Relaxed structures from a DFT study of Ar on Al's site at the 1/2⟨110⟩ edge dislocation in Al (Fm-3m)

They can include metastable forms and reference structures, such as a clean host or a free molecule. Learned potentials proposed many of the starting structures, and made any amorphous part.

The defect in the dipole's cell (Al743Ar), relaxed in PBEsol with the first 506 atoms held:
744
Lattice="44.2214 0 0 0.0733 27.8419 2.4589 0 0 9.8355" pbc="T T T"
Al 5.705 1.381 0.748
Al 17.616 1.38 0.744
Al 8.663 1.494 0.717
Al 11.652 1.538 0.703
Al 14.649 1.497 0.713
Al 44.054 1.094 0.795
Al 2.763 1.239 0.775
Al 20.571 1.227 0.774
Al 29.549 7.71 0.784
Al 32.38 7.662 0.786
Al 35.214 7.672 0.785
Al 38.047 7.735 0.78
Al 26.724 7.805 0.781
Al 40.875 7.838 0.775
Al 23.913 7.932 0.781
Al 43.688 7.966 0.775
Al 2.254 8.104 0.787
Al 21.132 8.079 0.795
Al 18.395 8.247 0.841
Al 4.997 8.258 0.827
Al 7.69 8.405 0.917
Al 15.707 8.394 0.939
Al 10.361 8.413 1.019
Al 13.035 8.398 1.031
Al 7.086 3.719 1.524
Al 16.238 3.718 1.517
Al 10.112 3.793 1.476
Al 13.195 3.79 1.47
Al 39.597 3.172 1.621
Al 25.085 3.265 1.61
Al 42.499 3.298 1.605
Al 1.188 3.435 1.587
Al 22.164 3.411 1.589
Al 4.118 3.578 1.564
Al 19.221 3.568 1.561
Al 30.992 10.008 1.591
Al 33.796 9.988 1.591
Al 36.602 10.023 1.591
Al 28.193 10.083 1.593
Al 39.405 10.11 1.591
Al 25.406 10.202 1.598
Al 42.198 10.234 1.595
Al 0.751 10.38 1.605
Al 22.637 10.352 1.61
Al 3.505 10.539 1.625
Al 19.889 10.521 1.634
Al 0.529 17.454 1.637
Al 3.306 17.599 1.646
Al 20.097 17.596 1.641
Al 6.101 17.719 1.649
Al 17.312 17.719 1.646
Al 8.904 17.8 1.65
Al 11.71 17.828 1.65
Al 14.514 17.8 1.649
Al 6.241 10.697 1.658
Al 17.155 10.689 1.668
Al 8.977 10.79 1.696
Al 11.7 10.8 1.716
Al 14.421 10.78 1.704
Al 11.655 6.036 2.095
Al 8.524 6.027 2.199
Al 14.783 6.018 2.173
Al 5.454 5.922 2.335
Al 17.883 5.912 2.322
Al 32.364 5.342 2.441
Al 29.497 5.393 2.436
Al 35.23 5.352 2.439
Al 38.097 5.42 2.431
Al 26.625 5.492 2.425
Al 40.967 5.527 2.42
Al 23.745 5.62 2.411
Al 43.842 5.652 2.407
Al 2.512 5.784 2.388
Al 20.845 5.761 2.386
Al 40.745 12.508 2.413
Al 24.095 12.63 2.425
Al 43.51 12.657 2.426
Al 2.047 12.819 2.445
Al 21.346 12.799 2.448
Al 1.468 26.739 2.443
Al 22.008 26.727 2.445
Al 4.394 26.88 2.424
Al 19.069 26.879 2.423
Al 7.321 27.003 2.404
Al 16.133 27.007 2.401
Al 4.802 12.976 2.467
Al 18.598 12.964 2.473
Al 7.563 13.094 2.491
Al 10.326 13.146 2.512
Al 13.083 13.143 2.515
Al 15.841 13.085 2.497
Al 1.818 19.867 2.466
Al 4.633 19.992 2.464
Al 18.784 19.995 2.46
Al 7.463 20.091 2.46
Al 10.297 20.148 2.455
Al 13.13 20.15 2.454
Al 15.961 20.096 2.456
Al 42.76 26.595 2.463
Al 22.045 1.147 3.245
Al 1.297 1.166 3.244
Al 4.233 1.311 3.221
Al 19.095 1.305 3.219
Al 7.181 1.444 3.191
Al 16.135 1.446 3.186
Al 10.153 1.526 3.166
Al 13.155 1.528 3.164
Al 30.964 7.679 3.245
Al 33.797 7.66 3.245
Al 36.631 7.697 3.241
Al 28.135 7.753 3.241
Al 39.463 7.782 3.236
Al 25.316 7.866 3.239
Al 42.284 7.9 3.233
Al 0.865 8.034 3.237
Al 22.517 8.003 3.244
Al 42.077 14.936 3.246
Al 42.591 1.023 3.263
Al 3.632 8.179 3.261
Al 19.757 8.16 3.271
Al 6.349 8.34 3.325
Al 17.047 8.333 3.343
Al 0.611 15.098 3.266
Al 22.78 15.08 3.26
Al 20.027 15.244 3.281
Al 3.373 15.255 3.282
Al 6.145 15.385 3.292
Al 17.263 15.379 3.293
Al 8.927 15.467 3.3
Al 11.709 15.494 3.305
Al 14.488 15.464 3.302
Al 0.233 22.114 3.297
Al 3.112 22.243 3.283
Al 20.329 22.245 3.282
Al 5.983 22.359 3.272
Al 8.851 22.444 3.263
Al 14.583 22.448 3.261
Al 17.453 22.364 3.269
Al 11.717 22.477 3.258
Al 9.027 8.428 3.433
Al 11.697 8.394 3.499
Al 14.37 8.41 3.452
Al 11.652 3.796 3.923
Al 2.65 3.506 4.036
Al 20.697 3.488 4.035
Al 17.735 3.647 4
Al 5.596 3.651 4.005
Al 8.59 3.769 3.958
Al 14.726 3.768 3.95
Al 32.394 9.991 4.05
Al 35.199 9.999 4.049
Al 38.005 10.061 4.05
Al 41.047 3.233 4.072
Al 23.627 3.337 4.059
Al 43.952 3.366 4.055
Al 29.592 10.04 4.051
Al 26.798 10.138 4.054
Al 40.803 10.168 4.051
Al 24.019 10.274 4.062
Al 43.587 10.305 4.057
Al 21.261 10.434 4.079
Al 2.13 10.458 4.072
Al 4.874 10.62 4.099
Al 18.521 10.609 4.109
Al 15.787 10.747 4.146
Al 7.609 10.757 4.136
Al 43.371 17.377 4.088
Al 1.915 17.529 4.102
Al 21.483 17.522 4.095
Al 4.702 17.663 4.107
Al 18.706 17.662 4.103
Al 7.502 17.765 4.108
Al 10.307 17.821 4.109
Al 13.113 17.821 4.108
Al 15.914 17.766 4.107
Al 1.567 24.467 4.101
Al 4.472 24.598 4.084
Al 18.979 24.6 4.082
Al 7.372 24.71 4.068
Al 16.072 24.715 4.065
Al 10.271 24.779 4.057
Al 13.17 24.782 4.056
Al 10.341 10.801 4.169
Al 13.059 10.794 4.173
Al 10.096 6.039 4.586
Al 13.213 6.032 4.57
Al 6.968 5.985 4.738
Al 16.353 5.978 4.715
Al 19.376 5.836 4.822
Al 3.973 5.853 4.828
Al 11.724 27.094 4.846
Al 33.797 5.339 4.899
Al 28.062 5.438 4.89
Al 30.931 5.361 4.898
Al 36.663 5.38 4.894
Al 39.532 5.47 4.885
Al 25.187 5.554 4.878
Al 42.403 5.588 4.873
Al 1.063 5.718 4.858
Al 22.299 5.689 4.859
Al 39.358 12.445 4.867
Al 25.473 12.552 4.875
Al 42.129 12.58 4.878
Al 0.669 12.738 4.894
Al 22.72 12.714 4.894
Al 3.424 12.899 4.914
Al 19.973 12.884 4.919
Al 6.181 13.042 4.938
Al 17.221 13.032 4.944
Al 0.419 19.799 4.922
Al 3.223 19.931 4.925
Al 20.191 19.933 4.919
Al 6.047 20.046 4.921
Al 17.374 20.05 4.917
Al 8.88 20.126 4.916
Al 14.546 20.129 4.914
Al 11.713 20.156 4.913
Al 44.226 26.667 4.911
Al 2.931 26.811 4.892
Al 20.538 26.804 4.893
Al 5.857 26.946 4.872
Al 17.601 26.947 4.871
Al 8.787 27.05 4.854
Al 14.664 27.054 4.852
Al 8.945 13.128 4.961
Al 14.462 13.121 4.967
Al 11.705 13.151 4.976
Al 8.663 1.494 5.635
Al 11.652 1.538 5.621
Al 14.649 1.497 5.631
Al 44.054 1.094 5.713
Al 2.763 1.239 5.692
Al 20.571 1.227 5.692
Al 5.705 1.381 5.666
Al 17.616 1.38 5.662
Al 29.549 7.71 5.702
Al 32.38 7.662 5.704
Al 35.214 7.672 5.702
Al 38.047 7.735 5.698
Al 26.724 7.805 5.698
Al 40.875 7.838 5.693
Al 23.913 7.932 5.698
Al 43.688 7.966 5.693
Al 2.254 8.104 5.704
Al 21.132 8.079 5.712
Al 4.997 8.258 5.745
Al 43.454 15.017 5.716
Al 1.99 15.178 5.734
Al 21.405 15.164 5.73
Al 4.758 15.325 5.746
Al 18.647 15.317 5.747
Al 1.674 22.179 5.749
Al 4.548 22.304 5.736
Al 18.89 22.308 5.734
Al 7.418 22.407 5.726
Al 16.018 22.412 5.723
Al 10.284 22.468 5.719
Al 13.15 22.47 5.718
Al 18.395 8.247 5.759
Al 7.69 8.405 5.835
Al 7.536 15.433 5.756
Al 15.876 15.428 5.757
Al 10.318 15.488 5.762
Al 13.099 15.486 5.763
Al 10.361 8.413 5.937
Al 13.035 8.397 5.948
Al 15.707 8.394 5.856
Al 7.086 3.719 6.442
Al 16.238 3.718 6.435
Al 10.112 3.792 6.393
Al 13.195 3.789 6.388
Al 39.597 3.172 6.539
Al 25.085 3.265 6.528
Al 42.499 3.298 6.522
Al 1.188 3.435 6.505
Al 22.164 3.411 6.507
Al 4.118 3.578 6.481
Al 19.221 3.568 6.479
Al 30.992 10.008 6.509
Al 33.796 9.988 6.508
Al 36.602 10.023 6.508
Al 28.193 10.083 6.511
Al 39.405 10.11 6.509
Al 25.406 10.202 6.516
Al 42.198 10.234 6.512
Al 0.751 10.38 6.522
Al 22.637 10.352 6.528
Al 3.505 10.539 6.543
Al 20.435 24.532 6.55
Al 5.922 24.658 6.534
Al 17.525 24.662 6.532
Al 8.822 24.752 6.52
Al 11.72 24.79 6.514
Al 14.621 24.756 6.518
Al 19.889 10.521 6.552
Al 6.241 10.697 6.576
Al 17.155 10.689 6.586
Al 8.977 10.79 6.614
Al 11.7 10.8 6.634
Al 14.421 10.78 6.622
Al 0.529 17.454 6.555
Al 3.306 17.599 6.564
Al 20.097 17.596 6.559
Al 6.101 17.719 6.567
Al 17.312 17.719 6.564
Al 8.904 17.8 6.567
Al 11.71 17.828 6.567
Al 14.514 17.8 6.566
Al 0.112 24.398 6.568
Al 3.02 24.534 6.551
Al 11.655 6.036 7.013
Al 8.525 6.027 7.116
Al 14.782 6.018 7.09
Al 17.883 5.912 7.24
Al 38.097 5.42 7.349
Al 26.625 5.492 7.343
Al 40.967 5.527 7.338
Al 23.745 5.62 7.328
Al 43.842 5.652 7.325
Al 2.512 5.784 7.306
Al 20.845 5.761 7.304
Al 5.454 5.922 7.253
Al 40.745 12.508 7.331
Al 24.095 12.63 7.343
Al 43.51 12.657 7.344
Al 4.394 26.88 7.342
Al 19.069 26.879 7.341
Al 7.321 27.003 7.321
Al 16.133 27.007 7.319
Al 10.255 27.081 7.307
Al 13.195 27.084 7.307
Al 32.364 5.342 7.358
Al 29.497 5.393 7.354
Al 35.23 5.352 7.356
Al 2.047 12.819 7.362
Al 21.346 12.799 7.365
Al 4.802 12.976 7.385
Al 18.598 12.964 7.391
Al 7.563 13.094 7.408
Al 10.326 13.146 7.43
Al 13.083 13.143 7.433
Al 15.841 13.085 7.415
Al 1.818 19.867 7.383
Al 4.633 19.992 7.382
Al 18.784 19.995 7.377
Al 7.463 20.091 7.377
Al 10.297 20.148 7.373
Al 13.13 20.15 7.372
Al 15.961 20.096 7.374
Al 42.76 26.595 7.38
Al 1.468 26.739 7.361
Al 22.008 26.727 7.363
Al 4.233 1.311 8.139
Al 19.095 1.305 8.136
Al 7.181 1.444 8.108
Al 16.135 1.446 8.104
Al 10.153 1.526 8.083
Al 13.154 1.528 8.081
Al 42.591 1.023 8.18
Al 22.045 1.147 8.163
Al 1.297 1.166 8.161
Al 30.964 7.68 8.162
Al 33.797 7.66 8.162
Al 36.631 7.697 8.159
Al 28.135 7.753 8.158
Al 39.463 7.782 8.153
Al 25.316 7.866 8.156
Al 42.284 7.9 8.15
Al 0.865 8.034 8.155
Al 22.518 8.003 8.161
Al 3.632 8.179 8.178
Al 19.757 8.159 8.188
Al 6.349 8.34 8.242
Al 42.077 14.936 8.164
Al 0.611 15.098 8.184
Al 22.78 15.08 8.178
Al 20.027 15.244 8.198
Al 3.373 15.255 8.199
Al 6.145 15.385 8.21
Al 17.263 15.379 8.211
Al 8.927 15.467 8.218
Al 11.709 15.494 8.223
Al 14.488 15.464 8.22
Al 0.233 22.114 8.215
Al 3.112 22.243 8.201
Al 20.329 22.245 8.2
Al 5.983 22.359 8.19
Al 8.851 22.444 8.18
Al 14.583 22.448 8.178
Al 17.453 22.364 8.187
Al 11.717 22.477 8.176
Al 17.047 8.334 8.26
Al 9.026 8.428 8.35
Al 11.697 8.394 8.416
Al 14.37 8.41 8.369
Al 11.652 3.796 8.841
Al 17.735 3.647 8.917
Al 5.597 3.651 8.922
Al 8.59 3.769 8.875
Al 14.726 3.768 8.867
Al 41.047 3.233 8.989
Al 23.627 3.337 8.976
Al 43.952 3.366 8.972
Al 2.649 3.506 8.953
Al 20.697 3.488 8.953
Al 29.592 10.04 8.968
Al 32.394 9.991 8.967
Al 35.199 9.999 8.967
Al 26.798 10.138 8.971
Al 38.005 10.061 8.967
Al 40.803 10.168 8.969
Al 24.019 10.274 8.979
Al 43.587 10.305 8.975
Al 21.261 10.434 8.996
Al 2.13 10.458 8.99
Al 4.874 10.62 9.017
Al 18.522 10.609 9.026
Al 43.371 17.377 9.005
Al 1.915 17.529 9.019
Al 21.483 17.522 9.012
Al 4.702 17.663 9.024
Al 18.706 17.662 9.021
Al 7.502 17.765 9.025
Al 10.307 17.821 9.026
Al 13.113 17.821 9.025
Al 15.914 17.766 9.024
Al 1.567 24.467 9.018
Al 4.472 24.598 9.001
Al 18.979 24.6 8.999
Al 7.372 24.71 8.985
Al 16.072 24.715 8.983
Al 10.271 24.779 8.975
Al 13.17 24.782 8.974
Al 15.787 10.747 9.063
Al 7.609 10.757 9.053
Al 10.341 10.801 9.086
Al 13.059 10.794 9.09
Al 10.095 6.039 9.503
Al 13.213 6.032 9.488
Al 16.352 5.978 9.631
Al 19.376 5.836 9.739
Al 3.973 5.853 9.745
Al 6.968 5.985 9.654
Al 33.797 5.339 9.816
Al 28.062 5.438 9.807
Al 30.931 5.361 9.815
Al 36.663 5.38 9.811
Al 39.532 5.47 9.802
Al 25.187 5.554 9.795
Al 42.403 5.588 9.79
Al 1.063 5.718 9.775
Al 22.299 5.689 9.777
Al 39.358 12.445 9.784
Al 25.473 12.552 9.792
Al 42.129 12.58 9.795
Al 0.669 12.738 9.811
Al 22.72 12.714 9.812
Al 3.424 12.899 9.832
Al 19.973 12.884 9.837
Al 0.419 19.799 9.839
Al 3.223 19.932 9.842
Al 20.191 19.933 9.836
Al 6.047 20.046 9.838
Al 17.374 20.05 9.834
Al 8.88 20.126 9.833
Al 14.546 20.129 9.831
Al 11.713 20.156 9.83
Al 44.226 26.667 9.828
Al 2.931 26.811 9.81
Al 20.538 26.804 9.81
Al 5.857 26.946 9.79
Al 17.601 26.948 9.788
Al 8.787 27.05 9.771
Al 11.724 27.094 9.764
Al 14.664 27.054 9.77
Al 6.181 13.042 9.855
Al 17.221 13.032 9.861
Al 8.945 13.128 9.878
Al 14.462 13.122 9.884
Al 11.705 13.151 9.893
Al 43.454 15.017 10.633
Al 21.405 15.164 10.648
Al 7.418 22.407 10.643
Al 16.018 22.412 10.64
Al 10.284 22.468 10.636
Al 13.15 22.47 10.635
Al 1.99 15.178 10.651
Al 4.758 15.325 10.664
Al 18.647 15.317 10.664
Al 7.536 15.433 10.673
Al 15.876 15.428 10.674
Al 10.318 15.488 10.68
Al 13.099 15.486 10.681
Al 1.674 22.179 10.666
Al 4.548 22.304 10.654
Al 18.89 22.308 10.651
Al 17.525 24.662 11.449
Al 8.822 24.751 11.437
Al 11.72 24.79 11.431
Al 14.621 24.756 11.435
Al 0.112 24.398 11.485
Al 3.02 24.534 11.468
Al 20.435 24.532 11.468
Al 5.922 24.658 11.452
Al 10.255 27.081 12.225
Al 13.195 27.084 12.224
Al 32.339 0.666 0.808
Al 35.262 0.719 0.798
Al 29.413 0.767 0.788
Al 38.211 0.849 0.808
Al 26.454 0.933 0.795
Al 41.14 0.967 0.81
Al 23.511 1.078 0.793
Al 30.907 3.034 1.619
Al 33.794 3.011 1.622
Al 28.008 3.136 1.608
Al 36.688 3.075 1.617
Al 31.035 16.914 1.564
Al 33.803 16.893 1.56
Al 36.517 17.032 1.6
Al 28.327 17.117 1.606
Al 39.246 17.157 1.615
Al 25.601 17.278 1.62
Al 41.99 17.299 1.626
Al 22.858 17.44 1.631
Al 32.404 12.309 2.406
Al 35.195 12.312 2.408
Al 29.615 12.356 2.409
Al 37.975 12.393 2.409
Al 26.848 12.479 2.413
Al 32.429 19.074 2.364
Al 29.808 19.415 2.387
Al 35.051 19.363 2.372
Al 37.747 19.449 2.43
Al 27.105 19.555 2.441
Al 30.935 26.205 2.443
Al 40.48 19.584 2.451
Al 24.362 19.713 2.455
Al 43.245 19.721 2.461
Al 21.587 19.859 2.46
Al 33.87 26.171 2.456
Al 27.887 26.434 2.45
Al 36.913 26.36 2.468
Al 39.861 26.486 2.473
Al 24.929 26.591 2.455
Al 31.022 14.631 3.226
Al 33.801 14.607 3.223
Al 36.565 14.683 3.229
Al 28.265 14.756 3.231
Al 39.323 14.797 3.238
Al 25.521 14.911 3.245
Al 30.882 0.708 3.251
Al 33.796 0.681 3.257
Al 36.759 0.81 3.273
Al 27.915 0.873 3.261
Al 39.683 0.912 3.272
Al 24.976 1.009 3.257
Ar 32.407 21.798 3.329
Al 38.747 21.863 3.325
Al 26.046 21.965 3.305
Al 41.616 21.977 3.306
Al 23.177 22.105 3.292
Al 28.956 21.821 3.382
Al 35.822 21.756 3.432
Al 29.686 17.024 4.046
Al 35.155 16.97 4.041
Al 32.35 3.017 4.076
Al 35.238 3.035 4.079
Al 29.464 3.079 4.073
Al 38.148 3.133 4.079
Al 26.544 3.208 4.069
Al 32.42 16.873 4.057
Al 37.883 17.086 4.068
Al 26.965 17.191 4.074
Al 40.619 17.224 4.081
Al 24.231 17.357 4.085
Al 37.134 24.104 4.131
Al 27.662 24.184 4.11
Al 40.015 24.21 4.124
Al 24.771 24.321 4.108
Al 42.901 24.332 4.114
Al 21.876 24.463 4.097
Al 30.555 24.044 4.24
Al 34.243 24.012 4.274
Al 31.099 19.281 4.831
Al 33.769 19.27 4.82
Al 31.011 12.329 4.872
Al 33.798 12.306 4.87
Al 28.234 12.418 4.871
Al 36.583 12.352 4.868
Al 36.422 19.374 4.87
Al 28.443 19.467 4.883
Al 39.119 19.515 4.899
Al 25.73 19.633 4.906
Al 41.861 19.65 4.917
Al 22.976 19.787 4.918
Al 32.406 26.127 4.9
Al 35.481 26.334 4.939
Al 29.33 26.383 4.924
Al 38.404 26.433 4.933
Al 26.394 26.522 4.916
Al 41.32 26.543 4.926
Al 23.461 26.66 4.908
Al 32.341 0.692 5.699
Al 35.264 0.727 5.722
Al 29.412 0.774 5.713
Al 26.442 0.94 5.722
Al 38.224 0.858 5.735
Al 41.143 0.968 5.727
Al 23.507 1.079 5.712
Al 32.411 14.622 5.701
Al 29.652 14.709 5.691
Al 35.175 14.657 5.687
Al 37.944 14.734 5.692
Al 26.893 14.83 5.696
Al 40.697 14.865 5.703
Al 24.151 14.994 5.713
Al 21.744 22.175 5.744
Al 37.333 21.798 5.797
Al 27.46 21.886 5.773
Al 40.197 21.918 5.77
Al 24.6 22.036 5.757
Al 43.049 22.041 5.757
Al 30.449 21.739 5.978
Al 34.298 21.716 6.037
Al 30.91 3.033 6.537
Al 33.792 3.01 6.54
Al 28.008 3.134 6.528
Al 36.688 3.074 6.535
Al 31.065 17.008 6.51
Al 33.775 16.98 6.504
Al 36.52 17.015 6.517
Al 28.325 17.099 6.522
Al 39.25 17.154 6.533
Al 25.598 17.272 6.539
Al 41.992 17.299 6.544
Al 22.857 17.44 6.55
Al 32.383 23.79 6.55
Al 35.719 24.05 6.621
Al 29.087 24.109 6.603
Al 38.574 24.159 6.596
Al 26.221 24.255 6.58
Al 41.458 24.268 6.576
Al 23.323 24.392 6.562
Al 32.433 19.532 7.213
Al 32.404 12.304 7.332
Al 35.193 12.322 7.326
Al 29.619 12.367 7.327
Al 37.974 12.393 7.326
Al 26.849 12.479 7.33
Al 35.089 19.301 7.31
Al 29.773 19.359 7.33
Al 37.764 19.448 7.346
Al 30.896 26.231 7.318
Al 33.915 26.197 7.324
Al 27.087 19.55 7.357
Al 40.482 19.586 7.371
Al 24.358 19.715 7.376
Al 43.245 19.721 7.379
Al 21.585 19.86 7.378
Al 36.94 26.385 7.406
Al 27.864 26.456 7.39
Al 39.858 26.489 7.386
Al 24.932 26.591 7.371
Al 33.797 14.627 8.142
Al 31.027 14.655 8.144
Al 36.563 14.685 8.146
Al 28.267 14.758 8.149
Al 30.882 0.704 8.175
Al 33.796 0.678 8.182
Al 36.742 0.786 8.184
Al 27.931 0.853 8.173
Al 39.68 0.909 8.192
Al 24.977 1.007 8.178
Al 39.322 14.798 8.158
Al 25.521 14.911 8.164
Al 28.89 21.807 8.244
Al 38.759 21.867 8.245
Al 26.041 21.969 8.228
Al 41.624 21.978 8.221
Al 23.172 22.107 8.208
Al 35.911 21.744 8.266
Al 32.396 21.793 8.733
Al 32.419 16.978 8.933
Al 34.136 23.948 8.925
Al 30.662 23.981 8.914
Al 32.35 3.006 9
Al 35.238 3.032 8.997
Al 29.462 3.075 8.991
Al 38.146 3.127 8.995
Al 26.546 3.202 8.985
Al 29.689 17.03 8.973
Al 35.152 16.973 8.967
Al 37.882 17.089 8.986
Al 26.964 17.192 8.991
Al 40.618 17.226 8.998
Al 24.232 17.358 9.004
Al 40.012 24.214 9.042
Al 24.777 24.324 9.027
Al 42.901 24.334 9.036
Al 21.877 24.464 9.019
Al 37.096 24.106 9.089
Al 27.698 24.183 9.068
Al 31.122 19.348 9.743
Al 33.734 19.318 9.726
Al 32.405 26.233 9.739
Al 31.008 12.324 9.784
Al 33.799 12.301 9.783
Al 36.587 12.344 9.784
Al 28.229 12.41 9.786
Al 36.402 19.389 9.786
Al 28.449 19.473 9.801
Al 39.107 19.522 9.821
Al 25.737 19.638 9.829
Al 41.857 19.651 9.834
Al 22.979 19.788 9.836
Al 29.394 26.34 9.829
Al 35.41 26.288 9.846
Al 26.396 26.518 9.839
Al 41.317 26.544 9.842
Al 23.466 26.66 9.825
Al 38.4 26.43 9.855
Al 32.411 14.617 10.588
Al 35.19 14.627 10.599
Al 29.634 14.676 10.6
Al 37.944 14.74 10.611
Al 26.892 14.836 10.616
Al 40.698 14.865 10.62
Al 24.15 14.994 10.631
Al 30.292 21.76 10.641
Al 34.509 21.723 10.653
Al 37.346 21.811 10.733
Al 27.451 21.901 10.71
Al 40.203 21.92 10.69
Al 24.596 22.038 10.676
Al 43.049 22.04 10.676
Al 21.745 22.175 10.664
Al 32.384 23.93 11.13
Al 29.253 24.093 11.524
Al 38.55 24.161 11.511
Al 26.238 24.258 11.493
Al 41.454 24.271 11.496
Al 23.329 24.393 11.48
Al 35.533 24.037 11.556
